Relaxed point defects in B7N7C2 (Cm)

Each is one defect in a periodic cell, named by the atoms that it adds and removes. Nearby atoms may have rearranged, and its site needn't be the most stable one. Unless it was free, the lattice is the bulk crystal's, which may come from another functional.

One B vacancy (B69C20N70, charge +1), loosely relaxed in r2SCAN+rVV10:
159
Lattice="5.7629 0 6.5202 2.8814 12.4766 3.2601 -11.5445 0 6.5357" pbc="T T T"
B 2.74 0.049 3.125
C -1.422 0.054 3.238
C -0.021 0.091 3.194
C 0.662 1.31 3.204
N 2.047 1.319 3.213
C -0.062 2.512 3.241
N 2.14 11.234 3.237
B -3.69 1.24 3.278
C -2.163 1.265 3.26
C -1.47 2.49 3.255
B 2.821 2.549 3.267
N -2.176 3.704 3.271
B 0.71 3.818 3.275
N 2.139 3.8 3.283
B -1.457 4.984 3.28
N -0.021 5.035 3.282
B 2.874 5.035 3.292
B 0.709 6.281 3.289
N 2.153 6.275 3.292
N -0.023 7.51 3.285
B 2.885 7.519 3.284
B 0.702 8.756 3.276
N 2.146 8.751 3.276
B 2.868 9.993 3.256
N 4.888 11.337 6.189
C 2.941 10.085 6.424
C 3.589 11.356 6.353
B -2.904 0.001 6.525
B 1.429 0.018 6.534
N 2.867 0.018 6.509
B -9.387 1.203 6.507
C -7.856 1.204 6.504
C -5.024 1.232 6.499
N 5.036 1.25 6.487
N -3.63 1.254 6.505
N 0.717 1.274 6.547
B 3.597 1.264 6.509
C -7.149 2.421 6.507
C -5.736 2.443 6.502
B -2.861 2.521 6.527
N -1.426 2.52 6.549
B 1.453 2.527 6.54
N 2.892 2.524 6.521
N -7.849 3.638 6.518
N 5.075 3.738 6.519
B -4.971 3.759 6.52
N -3.54 3.774 6.519
B -0.686 3.78 6.546
N 0.755 3.793 6.542
B 3.633 3.767 6.527
B -7.134 4.917 6.53
N -5.705 4.978 6.527
B -2.817 5.032 6.535
N -1.374 5.047 6.536
B 1.5 5.049 6.541
N 2.94 5.038 6.535
B -5.005 6.243 6.539
N 5.129 6.228 6.539
N -3.557 6.265 6.537
B -0.636 6.304 6.542
N 0.823 6.333 6.537
B 3.699 6.276 6.538
N -5.759 7.466 6.541
B -2.843 7.52 6.547
N -1.378 7.542 6.545
B 1.595 7.587 6.532
N 3.076 7.591 6.527
B -5.072 8.728 6.549
N -3.614 8.74 6.55
B -0.662 8.795 6.547
N 0.824 8.834 6.533
B 3.898 8.862 6.495
C 1.528 10.05 6.492
N -3.674 11.213 6.54
B -0.765 11.257 6.542
C 0.788 11.273 6.508
N -1.519 12.474 6.547
N -1.468 0.012 6.55
B -0.722 1.264 6.552
N 5.418 8.793 6.551
B -2.913 9.989 6.558
N -1.448 10.005 6.556
B -6.603 1.192 9.815
N -5.162 1.197 9.823
B -2.273 1.199 9.802
N -0.818 1.22 9.794
N -7.293 2.477 9.819
B -4.417 2.453 9.812
N -2.972 2.458 9.794
B -0.086 2.467 9.808
N 1.368 2.48 9.806
B -6.548 3.731 9.82
N -5.109 3.725 9.81
B -2.232 3.707 9.797
N -0.786 3.717 9.8
B 2.121 3.71 9.801
N -7.235 5.005 9.819
B -4.373 4.979 9.802
N -2.931 4.965 9.792
B -0.036 4.955 9.802
N 1.416 4.963 9.802
B -2.188 6.202 9.793
N -0.744 6.208 9.794
B 2.138 6.218 9.805
N 3.578 6.225 9.803
B -6.505 6.254 9.813
N -5.066 6.254 9.798
N -7.208 7.514 9.813
B -4.324 7.5 9.794
N -2.889 7.461 9.783
B -0.009 7.451 9.798
N 1.427 7.469 9.802
B 4.298 7.488 9.807
B -2.147 8.688 9.782
N -0.717 8.704 9.784
B 2.138 8.73 9.812
N 3.577 8.738 9.81
B -6.483 8.768 9.804
N -5.014 8.79 9.788
N -7.231 9.987 9.784
C -4.301 10.011 9.781
C -2.888 10.007 9.764
B -0.021 9.956 9.793
N 1.413 9.985 9.811
B 4.3 9.993 9.804
N 5.74 9.998 9.81
B -6.521 11.231 9.798
C -4.99 11.235 9.78
C -2.16 11.22 9.76
N -0.767 11.22 9.766
B 2.14 11.237 9.812
N 3.579 11.245 9.802
B 6.463 11.242 9.775
N -7.247 12.463 9.768
C -4.252 12.457 9.763
C -2.829 12.464 9.754
N -4.322 2.45 13.035
B -5.769 2.48 13.041
B -3.555 3.652 13.044
N -4.493 12.427 13.04
N -4.267 4.894 13.057
B -5.713 4.96 13.064
B -3.53 6.115 13.065
N -2.105 6.145 13.058
N -4.236 7.33 13.072
B -5.635 7.441 13.085
B -1.44 7.428 13.069
B -3.647 8.608 13.088
N -2.203 8.662 13.078
N -4.583 9.706 13.096
B -1.542 9.929 13.079
N -0.08 9.953 13.065
B -3.901 11.09 13.065
N -2.374 11.122 13.077
B 0.633 11.2 13.07
B -1.608 12.393 13.076
N -0.135 12.422 13.054
B 2.796 12.461 13.066
B -2.92 12.475 16.287

One B vacancy (B69C20N70, charge -1), loosely relaxed in r2SCAN+rVV10:
159
Lattice="5.7629 0 6.5202 2.8814 12.4766 3.2601 -11.5445 0 6.5357" pbc="T T T"
C -1.391 0.002 3.232
C 0.032 0.003 3.226
B 2.842 0.008 3.249
C -2.115 1.231 3.24
C 0.713 1.249 3.23
C -1.418 2.442 3.238
C -0.003 2.455 3.232
B 2.865 2.509 3.248
N -2.124 3.678 3.248
B 0.747 3.766 3.236
B -1.418 4.959 3.25
N 0.015 5.001 3.246
N 2.187 11.243 3.248
B -5.803 0.001 3.289
N -4.368 0 3.276
B -3.631 1.23 3.262
N 2.11 1.258 3.252
N 2.177 3.764 3.251
B 0.729 6.253 3.252
N 2.172 6.251 3.253
N -0.006 7.491 3.258
B 0.717 8.743 3.263
N 2.156 8.734 3.256
B 2.879 9.986 3.257
B -11.445 0.028 6.525
C -5.802 0.005 6.5
B -2.95 0.006 6.541
N 2.887 0.008 6.529
C -8 1.219 6.497
C -5.118 1.246 6.512
N -3.697 1.253 6.53
B 3.641 1.251 6.528
N 5.081 1.252 6.498
C -5.854 2.434 6.508
C -7.315 2.451 6.503
B -2.934 2.502 6.54
B 1.441 2.496 6.542
N 2.887 2.495 6.523
N -7.913 3.717 6.506
B -0.739 3.742 6.542
N 0.708 3.75 6.539
B 3.626 3.736 6.517
N 5.066 3.739 6.503
B -5.075 3.754 6.523
N -3.629 3.754 6.527
B -7.203 4.973 6.521
N -5.768 5.007 6.521
B -2.894 5.003 6.531
N -1.45 5.002 6.528
B 1.44 5 6.526
N 2.884 4.987 6.517
B 3.609 6.229 6.513
N 5.048 6.238 6.51
B -5.05 6.254 6.53
N -3.605 6.255 6.526
B -0.722 6.255 6.524
N 0.721 6.266 6.519
N -5.779 7.495 6.531
B -2.879 7.505 6.53
N -1.428 7.513 6.522
B 1.457 7.517 6.512
N 2.89 7.481 6.509
B -5.065 8.745 6.544
N -3.619 8.74 6.534
B 3.623 8.716 6.506
N 5.054 8.725 6.512
B -0.709 8.775 6.519
N 0.754 8.8 6.509
B -2.906 9.991 6.544
N -1.462 9.994 6.527
C 1.46 10.037 6.498
C 2.876 10.027 6.495
B 5.744 9.979 6.522
N -3.635 11.23 6.539
B -0.751 11.247 6.521
C 0.766 11.248 6.499
C 3.593 11.235 6.492
N 4.992 11.23 6.512
N -1.497 0.005 6.565
B 1.441 0.008 6.554
B -0.752 1.25 6.56
N 0.699 1.251 6.56
N -1.483 2.495 6.557
N -7.262 0.005 9.824
N -2.917 0.002 9.823
B -6.523 1.249 9.836
B -2.195 1.247 9.834
N -0.753 1.248 9.804
N -7.241 2.497 9.817
N -2.91 2.495 9.814
B -0.021 2.486 9.809
N 1.424 2.483 9.79
B -6.508 3.743 9.814
B -2.18 3.731 9.81
N -0.733 3.735 9.799
B 2.177 3.701 9.781
N -5.067 3.751 9.816
B -8.646 5.008 9.79
N -7.208 5.003 9.792
B -4.337 4.995 9.806
N -2.892 4.983 9.795
B 0.008 4.968 9.793
N 1.459 4.962 9.784
B -6.488 6.25 9.789
B -2.159 6.218 9.79
N -0.712 6.219 9.786
B 2.17 6.216 9.785
N 3.609 6.209 9.778
N -5.046 6.257 9.784
B -8.649 7.5 9.79
N -7.199 7.496 9.783
B -4.309 7.503 9.779
N -2.872 7.467 9.778
B 0.011 7.465 9.789
N 1.448 7.47 9.788
B 4.317 7.477 9.786
B -6.478 8.75 9.777
B -2.141 8.702 9.778
N -0.71 8.713 9.782
B 2.148 8.736 9.802
N 3.591 8.731 9.799
N -5.011 8.773 9.766
N -7.231 9.947 9.777
C -4.308 10.008 9.758
C -2.894 10.009 9.762
B -0.035 9.979 9.795
N 1.41 9.988 9.815
B 4.315 9.99 9.803
N 5.76 9.991 9.787
B -6.526 11.208 9.772
C -5.013 11.196 9.754
C -2.218 11.232 9.767
N -0.802 11.233 9.786
B 2.132 11.238 9.819
N 3.582 11.238 9.82
B 6.507 11.243 9.792
N -7.144 12.423 9.779
C -4.378 12.46 9.756
B -4.36 0.005 9.87
N -5.082 1.251 9.851
B -4.354 2.496 9.858
B -5.685 2.482 13.028
N -4.274 2.551 12.989
B -3.623 3.741 13.017
B -5.767 4.985 13.042
N -4.327 5.017 13.035
B -3.612 6.243 13.048
N -2.169 6.229 13.044
B -5.769 7.478 13.051
N -4.333 7.492 13.053
B -1.46 7.484 13.059
B -3.631 8.745 13.072
N -2.188 8.734 13.07
N -4.362 9.991 13.082
B -1.475 9.987 13.089
N -0.031 9.986 13.071
B -3.644 11.239 13.094
N -2.201 11.232 13.104
B 0.686 11.236 13.087

One B vacancy (B69C20N70, charge -3), loosely relaxed in r2SCAN+rVV10:
159
Lattice="5.7629 0 6.5202 2.8814 12.4766 3.2601 -11.5445 0 6.5357" pbc="T T T"
C -1.369 0 3.229
C 0.052 0.001 3.222
C -2.101 1.229 3.244
C 0.743 1.247 3.217
C -1.403 2.439 3.237
C 0.009 2.455 3.216
B 0.751 3.768 3.204
N 2.176 3.776 3.171
N -4.357 0 3.272
B 2.903 0.001 3.316
B -3.617 1.229 3.263
N 2.126 1.264 3.256
N -2.121 3.677 3.265
B -1.417 4.957 3.277
N 0.013 5.006 3.255
B 0.73 6.257 3.284
N 2.169 6.263 3.267
N -0.009 7.49 3.328
B 2.89 7.522 3.269
B 0.712 8.748 3.285
N 2.147 8.744 3.267
N 4.914 1.452 5.563
B 3.611 1.278 6.104
N 2.88 0 6.199
N 5.059 8.702 6.439
C -7.168 -0.001 6.484
C -5.739 0 6.515
B 1.461 0.002 6.454
B -9.458 1.163 6.522
C -7.899 1.227 6.456
C -5.059 1.243 6.534
C -7.2 2.426 6.485
C -5.775 2.446 6.516
N 2.867 2.487 6.522
N -7.911 3.666 6.492
B 3.594 3.728 6.544
N 5.029 3.735 6.527
B -5.031 3.757 6.549
B -7.21 4.942 6.526
N -5.763 4.992 6.539
B 5.773 4.956 6.532
B 3.612 6.221 6.55
N 5.051 6.214 6.535
N -5.779 7.485 6.548
B 1.467 7.521 6.541
N 2.897 7.474 6.521
B -5.068 8.744 6.549
N -3.615 8.738 6.545
B 3.634 8.712 6.471
B -0.701 8.777 6.545
N 0.762 8.8 6.529
B -2.901 9.992 6.549
N -1.453 9.993 6.54
C 1.477 10.038 6.499
C 2.89 10.024 6.481
N -3.627 11.229 6.519
B -0.736 11.247 6.525
C 0.779 11.248 6.504
C 3.623 11.231 6.48
N 5.006 11.215 6.519
B -2.919 0.001 6.575
N -1.473 0 6.588
B -0.731 1.243 6.583
N 0.709 1.245 6.556
N -3.647 1.253 6.558
B -2.899 2.503 6.578
N -1.456 2.496 6.6
B 1.439 2.492 6.577
B -0.727 3.746 6.599
N -3.591 3.761 6.563
N 0.711 3.753 6.616
B -2.875 5.009 6.573
N -1.435 5.009 6.582
B 1.438 5.002 6.594
N 2.874 4.987 6.591
B -5.053 6.247 6.555
N -3.601 6.254 6.558
B -0.712 6.261 6.576
N 0.727 6.271 6.576
B -2.877 7.507 6.561
N -1.423 7.514 6.562
N -10.16 0.001 6.764
N 7.796 11.026 8.829
B -8.716 9.997 9.441
B 6.491 11.199 9.363
N -7.264 10.009 9.617
B -8.647 5.018 9.745
N -7.213 5.023 9.735
N -7.206 7.525 9.748
B -6.51 8.811 9.716
C -4.319 10.049 9.747
C -5.018 11.249 9.72
N -2.91 0 9.803
B -0.032 0 9.793
B -2.196 1.243 9.808
N -0.745 1.247 9.776
B -8.651 2.517 9.774
N -2.905 2.498 9.79
B -0.019 2.484 9.805
N 1.429 2.482 9.797
B -6.523 3.737 9.818
B -2.186 3.733 9.802
N -0.732 3.738 9.8
B 2.18 3.699 9.802
B -4.351 5.001 9.814
N -2.898 4.993 9.802
B 0.003 4.971 9.817
N 1.457 4.962 9.819
B -2.171 6.23 9.812
N -0.718 6.225 9.816
B 2.168 6.215 9.836
N 3.606 6.207 9.835
B -6.497 6.273 9.755
N -5.052 6.277 9.773
B -4.328 7.534 9.786
N -2.881 7.484 9.799
B 0.007 7.469 9.834
N 1.447 7.469 9.844
B -2.15 8.72 9.812
N -0.71 8.717 9.826
N -5.029 8.81 9.755
C -2.894 10.031 9.779
B -0.019 9.975 9.842
B 4.32 9.986 9.839
N 5.748 9.99 9.783
C -2.178 11.233 9.796
N -0.766 11.225 9.82
B 2.151 11.234 9.845
N 3.592 11.234 9.818
B -6.577 11.314 9.786
N -7.241 2.514 9.892
B -4.365 2.474 9.905
N -5.07 3.759 9.856
B 4.318 7.474 9.854
B 2.154 8.733 9.863
N 3.592 8.725 9.878
N 1.424 9.983 9.864
B -4.372 -0.001 9.991
N -7.272 0.001 10.078
N -5.058 1.254 10.054
B -6.532 1.254 10.495
B -5.835 2.482 12.694
N -4.383 2.469 12.869
B -3.628 3.666 12.972
N -4.323 4.953 13.01
B -3.614 6.205 13.02
N -2.169 6.2 13.037
B -5.765 7.459 13.013
N -4.331 7.455 13.003
B -5.771 9.963 13.039
B -1.47 7.477 13.081
B -3.641 8.74 13.084
N -2.187 8.719 13.125
N -0.025 9.979 13.058
B 0.685 11.234 13.072
N -4.36 9.962 13.156
B -1.485 10.005 13.17
N -2.181 11.224 13.316
B -3.654 11.224 13.758

One B vacancy (B69C20N70, charge -2, atomic moments summing to 0.7 μB), loosely relaxed in r2SCAN+rVV10:
159
Lattice="5.7629 0 6.5202 2.8814 12.4766 3.2601 -11.5445 0 6.5357" pbc="T T T"
C -1.388 0 3.228
C 0.036 0 3.218
B 2.849 0.004 3.226
C -2.111 1.23 3.232
C 0.722 1.245 3.212
N 2.116 1.257 3.238
C -1.412 2.439 3.222
C 0.004 2.452 3.207
N -2.119 3.674 3.235
B 0.752 3.764 3.2
N 2.181 3.765 3.191
B -1.412 4.955 3.237
N 0.021 5.003 3.219
B 0.737 6.255 3.221
N 2.177 6.256 3.197
N 0.001 7.492 3.244
B 0.722 8.748 3.248
N 2.159 8.747 3.235
N 2.154 11.249 3.222
B -5.809 0.002 3.307
N -4.369 -0.001 3.278
B -3.63 1.229 3.258
N 5.053 1.279 6.32
C -7.235 2.427 6.439
N -7.941 3.673 6.369
N 2.873 0.015 6.512
C -7.851 1.201 6.49
C -5.071 1.24 6.529
B 3.625 1.26 6.455
C -5.796 2.438 6.489
B 1.432 2.501 6.537
N 2.87 2.502 6.484
B 3.601 3.742 6.508
N 5.033 3.744 6.456
B -5.049 3.752 6.528
N -3.607 3.757 6.546
N 0.705 3.756 6.549
B -7.226 4.936 6.482
N -5.78 4.988 6.521
N -1.445 5.009 6.55
B 1.431 5.007 6.537
N 2.87 4.994 6.534
B -5.064 6.239 6.543
N -3.613 6.249 6.544
B 3.603 6.229 6.522
N 5.043 6.229 6.521
B -0.724 6.261 6.541
N 0.718 6.273 6.529
N -5.79 7.481 6.537
N -1.438 7.513 6.538
B 1.452 7.523 6.519
N 2.886 7.481 6.515
B 5.77 7.468 6.529
B 3.621 8.714 6.507
N 5.052 8.717 6.518
B -0.719 8.775 6.533
N 0.746 8.802 6.517
N -1.467 9.994 6.542
C 1.459 10.036 6.502
C 2.876 10.025 6.495
B 5.745 9.972 6.518
B -0.754 11.247 6.529
C 0.765 11.246 6.502
C 3.596 11.231 6.488
N 4.993 11.224 6.504
B -2.929 0.002 6.576
N -1.482 0.001 6.596
B 1.435 0.009 6.56
B -0.745 1.248 6.587
N -3.656 1.253 6.558
N 0.699 1.255 6.568
B -2.913 2.504 6.575
N -1.467 2.497 6.585
B -0.739 3.748 6.566
B -2.888 5.004 6.555
B -2.892 7.503 6.551
B -5.077 8.737 6.564
N -3.629 8.737 6.559
B -2.916 9.991 6.57
N -3.641 11.228 6.574
N -10.1 0.021 6.662
B -8.636 5.01 9.714
N -7.206 5.014 9.702
B -6.485 6.262 9.722
N -5.046 6.27 9.733
B -8.646 7.512 9.747
N -7.2 7.515 9.731
N -0.754 1.245 9.823
B -8.663 2.509 9.767
N -7.235 2.497 9.845
B -0.025 2.482 9.814
N 1.426 2.48 9.778
B -6.486 3.749 9.807
N -0.731 3.733 9.8
B 2.179 3.697 9.772
B -4.349 4.987 9.827
B 0.008 4.961 9.792
N 1.464 4.96 9.777
B -2.165 6.213 9.811
N -0.711 6.215 9.797
B 2.176 6.211 9.787
N 3.617 6.206 9.776
B -4.312 7.515 9.76
N -2.871 7.471 9.777
B 0.012 7.458 9.802
N 1.453 7.463 9.798
B 4.324 7.475 9.786
B -2.14 8.705 9.785
N -0.702 8.709 9.799
B 2.154 8.727 9.819
N 3.596 8.726 9.809
B -6.482 8.78 9.761
N -5.015 8.79 9.767
B -8.665 10.01 9.783
N -7.229 9.987 9.786
C -4.308 10.03 9.782
C -2.884 10.016 9.773
B -0.017 9.969 9.82
N 1.426 9.979 9.839
B 4.316 9.986 9.81
N 5.755 9.989 9.779
C -5.013 11.219 9.813
C -2.178 11.223 9.792
N -0.768 11.219 9.812
B 2.141 11.234 9.846
N 3.585 11.233 9.837
B 6.489 11.247 9.769
C -4.294 12.45 9.789
C -2.858 12.469 9.784
N -2.919 0 9.941
B -6.502 1.243 9.898
B -2.189 3.712 9.897
N -5.072 3.766 9.906
N -2.893 4.983 9.857
B -6.55 11.294 9.852
B -4.372 0.012 9.978
N -5.09 1.235 10.044
B -2.205 1.261 9.956
N -2.901 2.496 10.036
B -4.361 2.505 10.487
N -4.437 2.661 12.107
B -5.761 2.525 12.664
B -3.656 3.702 12.679
B -5.717 0.036 13.018
B -5.778 4.975 13.012
N -4.334 4.966 13.024
N -2.18 6.203 13.03
B -3.621 6.206 13.065
N -4.34 7.465 13.081
B -1.473 7.465 13.059
B -3.636 8.725 13.081
N -2.195 8.719 13.075
N -4.364 9.975 13.08
B -1.483 9.981 13.105
N -0.037 9.977 13.1
B -3.645 11.231 13.093
N -2.206 11.222 13.122
B 0.674 11.239 13.148
N -4.381 12.473 13.071

One C vacancy (B70C19N70, charge +2), loosely relaxed in r2SCAN+rVV10:
159
Lattice="5.7629 0 6.5202 2.8814 12.4766 3.2601 -11.5445 0 6.5357" pbc="T T T"
B -0.036 0.002 0.04
C 0.036 -0.001 3.216
B -3.632 1.229 3.244
C -2.113 1.228 3.229
C 0.711 1.247 3.218
N 2.116 1.256 3.221
C -1.42 2.442 3.227
C -0.001 2.456 3.217
N -2.121 3.676 3.236
B 0.746 3.77 3.235
N 2.181 3.77 3.228
B -1.417 4.96 3.244
N 0.019 5.003 3.237
N 2.176 6.263 3.249
N -4.368 -0.001 3.262
B 2.845 0 3.26
B 2.865 2.514 3.25
B 0.728 6.259 3.253
N -0.005 7.494 3.254
B 0.71 8.742 3.271
N 2.158 8.747 3.272
B 2.862 9.99 3.293
N 2.149 11.236 3.281
C -5.758 0.011 6.524
N 2.856 0.002 6.536
C -5.047 1.238 6.532
B -0.756 1.247 6.549
N 5.031 1.247 6.542
N -3.687 1.252 6.534
C -5.809 2.437 6.533
C -7.163 2.528 6.543
B -2.907 2.524 6.534
N -1.481 2.497 6.549
B 1.415 2.498 6.539
N 2.863 2.495 6.529
N -7.893 3.655 6.545
B 3.591 3.734 6.531
N 5.05 3.729 6.535
B -5.035 3.783 6.529
N -3.612 3.763 6.526
B -0.738 3.752 6.532
N 0.701 3.753 6.53
B -7.179 4.992 6.539
N -5.762 5.002 6.528
B -2.874 5.019 6.522
N -1.442 5.009 6.52
B 1.433 5.003 6.521
N 2.88 4.983 6.516
B 5.772 4.971 6.535
B 3.61 6.221 6.518
N 5.059 6.215 6.52
B -5.036 6.265 6.524
N -3.6 6.257 6.52
B -0.713 6.263 6.513
N 0.727 6.268 6.509
N -5.778 7.49 6.527
B -2.871 7.509 6.517
N -1.424 7.515 6.511
B 1.463 7.517 6.505
N 2.9 7.473 6.505
B -5.058 8.743 6.525
N -3.618 8.74 6.521
B 3.628 8.707 6.506
N 5.062 8.709 6.511
B -0.705 8.775 6.506
N 0.759 8.8 6.497
B -2.903 9.989 6.517
N -1.461 9.993 6.514
C 1.461 10.032 6.488
C 2.88 10.021 6.485
B 5.746 9.965 6.527
N -3.637 11.229 6.512
B -0.751 11.244 6.505
C 0.767 11.246 6.488
C 3.594 11.227 6.486
N 4.998 11.223 6.499
C 1.492 12.474 6.482
N -1.502 0.002 6.554
B 1.409 0 6.551
B -9.494 1.232 6.579
B 3.574 1.246 6.55
N 0.685 1.25 6.552
B 5.743 2.483 6.558
N -7.258 0.002 9.821
B -4.36 0 9.811
N -2.919 0.001 9.785
B -2.191 1.246 9.784
N -0.755 1.247 9.773
B -6.527 1.251 9.818
N -5.083 1.252 9.813
N -7.239 2.503 9.799
B -4.354 2.502 9.803
N -2.912 2.495 9.793
B -0.019 2.486 9.776
N 1.423 2.481 9.777
B -2.177 3.737 9.782
N -0.736 3.733 9.782
B 2.179 3.7 9.766
B -6.509 3.757 9.802
N -5.067 3.757 9.8
B -8.646 5.021 9.788
N -7.206 5.019 9.784
B -4.334 5.006 9.794
N -2.893 4.988 9.789
B 0.012 4.966 9.774
N 1.458 4.957 9.771
B -2.153 6.22 9.781
N -0.714 6.216 9.777
B 2.17 6.212 9.773
N 3.608 6.206 9.77
B -6.484 6.269 9.795
N -5.043 6.273 9.789
B -8.649 7.511 9.803
N -7.193 7.525 9.797
B -4.303 7.511 9.789
N -2.873 7.474 9.781
B 0.015 7.456 9.777
N 1.447 7.464 9.777
B 4.314 7.472 9.781
B -2.134 8.695 9.778
N -0.711 8.708 9.776
B 2.15 8.724 9.791
N 3.589 8.726 9.791
B -6.477 8.771 9.807
N -5.006 8.811 9.793
N -7.228 9.996 9.82
C -4.291 10.013 9.786
C -2.893 10.017 9.775
B -0.022 9.957 9.786
N 1.409 9.978 9.804
B 4.299 9.983 9.8
N 5.745 9.984 9.791
B -6.528 11.218 9.823
C -2.18 11.225 9.779
N -0.793 11.225 9.784
B 2.125 11.229 9.807
N 3.565 11.23 9.812
B 6.458 11.234 9.811
C -5.007 11.269 9.798
C -4.259 12.399 9.792
N -7.216 12.473 9.837
B -0.049 12.466 9.793
B 0.69 11.23 13.045
B 2.843 12.475 13.034
N -4.306 2.484 13.088
B -3.604 3.729 13.081
N -4.311 4.959 13.069
B -3.604 6.222 13.067
N -2.164 6.208 13.056
B -5.766 7.462 13.062
N -4.326 7.461 13.061
B -1.453 7.482 13.059
B -3.627 8.725 13.076
N -2.186 8.725 13.068
N -4.358 9.976 13.078
B -1.472 9.981 13.07
N -0.031 9.982 13.051
B -3.645 11.227 13.088
N -2.202 11.229 13.084

One C vacancy (B70C19N70, charge -2), loosely relaxed in r2SCAN+rVV10:
159
Lattice="5.7629 0 6.5202 2.8814 12.4766 3.2601 -11.5445 0 6.5357" pbc="T T T"
C 0.037 0.003 3.222
C 0.72 1.247 3.215
N 2.131 1.254 3.227
C -0.001 2.448 3.2
B 0.743 3.763 3.222
N 2.182 3.768 3.227
N 0.009 5.001 3.245
N 2.172 6.26 3.245
C -1.394 0.008 3.286
C -1.425 2.431 3.261
N -2.136 3.682 3.3
B -1.437 4.954 3.274
B 0.721 6.252 3.259
N -0.017 7.488 3.28
B 0.703 8.736 3.294
N 2.147 8.738 3.266
B 2.857 9.991 3.269
N 2.114 11.219 3.283
C -2.116 1.231 3.354
N -4.354 2.503 3.489
B -3.617 1.236 3.918
N -3.331 1.255 5.541
B -2.79 2.44 6.125
B -2.831 0.085 6.168
N -3.573 3.645 6.321
B -5.015 3.445 6.424
C -7.238 0.065 6.488
C -5.834 0.357 6.475
B -9.482 1.229 6.506
C -8.021 1.221 6.496
N 4.996 1.248 6.549
C -5.832 2.066 6.472
C -7.225 2.355 6.503
N -1.405 2.492 6.546
B 5.719 2.492 6.539
N -7.903 3.62 6.507
N 5.022 3.747 6.542
N -5.739 4.801 6.488
B -7.174 4.864 6.505
B -2.889 4.915 6.457
N -1.439 4.979 6.511
B -5.048 6.102 6.496
N -3.605 6.172 6.499
B -0.728 6.237 6.53
B 3.613 6.23 6.534
N 5.059 6.22 6.511
N 0.72 6.266 6.549
N -5.77 7.387 6.504
B -2.893 7.446 6.52
N -1.439 7.487 6.515
B 1.453 7.518 6.535
N 2.895 7.479 6.522
B -5.066 8.668 6.52
N -3.625 8.688 6.526
B 3.63 8.713 6.505
N 5.068 8.707 6.496
B -0.724 8.76 6.53
N 0.747 8.794 6.529
N -1.472 9.975 6.544
C 1.452 10.039 6.531
C 2.879 10.025 6.498
C 3.596 11.231 6.488
N 5.005 11.22 6.489
N -1.436 0.022 6.587
B 3.57 1.249 6.626
B -0.698 1.252 6.611
N 2.868 2.505 6.629
B -0.712 3.738 6.591
B 3.587 3.745 6.585
N 0.727 3.762 6.645
B 1.439 5.009 6.593
N 2.879 4.999 6.565
B -2.917 9.961 6.561
N -3.639 11.205 6.555
C 0.758 11.245 6.582
B -0.778 11.253 6.639
B 1.427 -0.001 6.696
N 0.732 1.253 6.698
B 1.435 2.505 6.675
B -2.914 12.468 6.678
N -1.498 12.46 6.78
N -2.875 7.577 9.748
B -2.156 8.861 9.741
C -4.307 10.117 9.74
C -2.893 10.218 9.722
C -5.037 11.291 9.746
N -0.778 11.371 9.665
C -2.201 11.533 9.701
B -8.687 0 9.766
B -6.51 1.247 9.788
N -5.071 1.248 9.815
B -2.186 1.246 9.845
B -8.668 2.509 9.766
N -7.228 2.503 9.794
B -4.345 2.506 9.789
N -2.909 2.511 9.795
B -6.498 3.759 9.776
N -5.059 3.774 9.781
B -2.182 3.764 9.788
N -0.744 3.762 9.811
B -8.641 5.017 9.774
N -7.202 5.024 9.772
B -4.333 5.034 9.766
N -2.894 5.037 9.762
B -0.011 5.001 9.794
N 1.439 4.986 9.781
B 2.145 6.235 9.786
N 3.592 6.216 9.793
B -6.478 6.282 9.767
N -5.039 6.307 9.761
B -2.172 6.298 9.762
N -0.73 6.274 9.768
B -8.647 7.512 9.785
N -7.194 7.531 9.77
B -0.015 7.53 9.776
N 1.426 7.501 9.781
B 4.297 7.478 9.814
B -4.308 7.577 9.752
N 3.572 8.734 9.839
B -6.473 8.801 9.763
N -0.723 8.801 9.763
B 2.122 8.763 9.82
N -5.008 8.851 9.751
N -7.247 10.001 9.771
N 1.399 10.022 9.828
N 5.735 9.973 9.849
B -0.056 10.08 9.764
B -6.55 11.264 9.762
N -7.316 12.468 9.775
B 8.577 12.471 9.797
N -0.758 1.248 9.895
B -0.017 2.496 9.928
B 2.146 3.698 9.87
B 4.294 9.982 9.885
N 3.584 11.229 9.944
B 6.447 11.224 9.866
B 2.141 11.254 9.9
N 5.741 12.473 9.899
N -4.402 2.488 13.035
B -3.604 3.671 13.031
N -4.315 4.944 13.033
N -2.146 6.144 13.029
B -3.588 6.181 13.032
N -4.314 7.443 13.033
B -1.446 7.411 13.031
B -5.753 7.456 13.037
B -3.611 8.704 13.041
N -2.17 8.68 13.041
B -1.463 9.947 13.046
N -0.025 9.931 13.04
B -5.786 9.964 13.033
B -3.628 11.217 13.048
B -5.765 4.965 13.053
N -4.345 9.961 13.051
N -2.188 11.206 13.063
B 0.69 11.203 13.069
N -4.364 12.47 13.058
B -1.466 12.467 13.061
N -0.032 12.461 13.062
